Relaxed structures from a DFT study of the aqueous oxidation of the Ge-Si bond of GeH2(SiH3)-SiH3 (a cluster model of SiGe) by peracetic acid; 3 further explicit waters, one-step oxidation

They can include metastable forms and fragments. Learned potentials proposed many of the starting structures.

The reactants' complex (2 C, 1 Ge, 18 H, 6 O and 2 Si atoms, singlet), relaxed in B3LYP-D4 in a continuum of water:
29
pbc="F F F"
Si 2.025 1.494 0.564
Ge 1.681 -0.579 -0.576
Si 2.47 -0.457 -2.829
O -3.04 -0.576 0.607
O -2.606 -0.131 -0.681
C -1.865 0.996 -0.635
C -1.496 1.442 -2.016
O -1.559 1.56 0.397
O -1.542 -2.687 0.966
O -1.229 0.654 3.026
O 0.159 -1.689 2.823
H 3.487 1.743 0.678
H 1.447 1.475 1.931
H 1.424 2.616 -0.201
H 2.44 -1.698 0.173
H 0.191 -0.966 -0.585
H 3.927 -0.16 -2.853
H 1.76 0.624 -3.561
H 2.24 -1.739 -3.547
H -2.465 -1.405 0.737
H -1.829 0.732 -2.782
H -0.404 1.562 -2.059
H -1.956 2.427 -2.193
H -1.046 -2.845 0.148
H -0.861 -2.379 1.623
H -1.426 0.924 2.103
H -0.687 1.375 3.381
H 1.032 -1.508 2.442
H -0.272 -0.802 2.918

The products' complex (2 C, 1 Ge, 18 H, 6 O and 2 Si atoms, singlet), relaxed in B3LYP-D4 in a continuum of water:
29
pbc="F F F"
Si -1.775 -2.411 -1
Ge -0.546 -1.949 1.004
Si 2.567 -2.349 0.573
O 1.171 -1.46 0.487
O -1.262 1.636 -0.871
C -1.684 2.053 0.208
C -3.106 2.491 0.417
O -0.937 2.145 1.289
O 1.489 1.262 1.211
O 2.79 1.941 -1.145
O 0.846 0.134 -1.862
H -2.249 -1.156 -1.626
H -2.94 -3.261 -0.645
H -0.891 -3.145 -1.939
H -1.027 -0.748 1.829
H -0.327 -3.185 1.9
H 2.408 -3.637 -0.148
H 3.636 -1.543 -0.061
H 2.918 -2.631 1.988
H 1.405 0.303 1.018
H -3.644 2.525 -0.537
H -3.13 3.475 0.909
H -3.598 1.772 1.093
H 2.002 1.614 0.445
H 2.577 2.814 -1.509
H 2.138 1.322 -1.559
H 0.019 1.8 1.161
H 1.044 -0.485 -1.13
H 0.108 0.674 -1.5

A reactant or product on its own (1 Ge, 8 H, 1 O and 2 Si atoms, singlet), relaxed in B3LYP-D4 in a continuum of water:
12
pbc="F F F"
Si 1.057 1.214 -1.485
O 1.17 0.829 0.105
Ge 0.623 -0.587 1.129
Si -1.736 -0.843 0.793
H 1.552 2.601 -1.66
H -0.353 1.134 -1.952
H 1.874 0.296 -2.322
H 1.022 -0.162 2.552
H 1.461 -1.795 0.664
H -2.253 -1.886 1.715
H -2.002 -1.249 -0.609
H -2.416 0.447 1.07
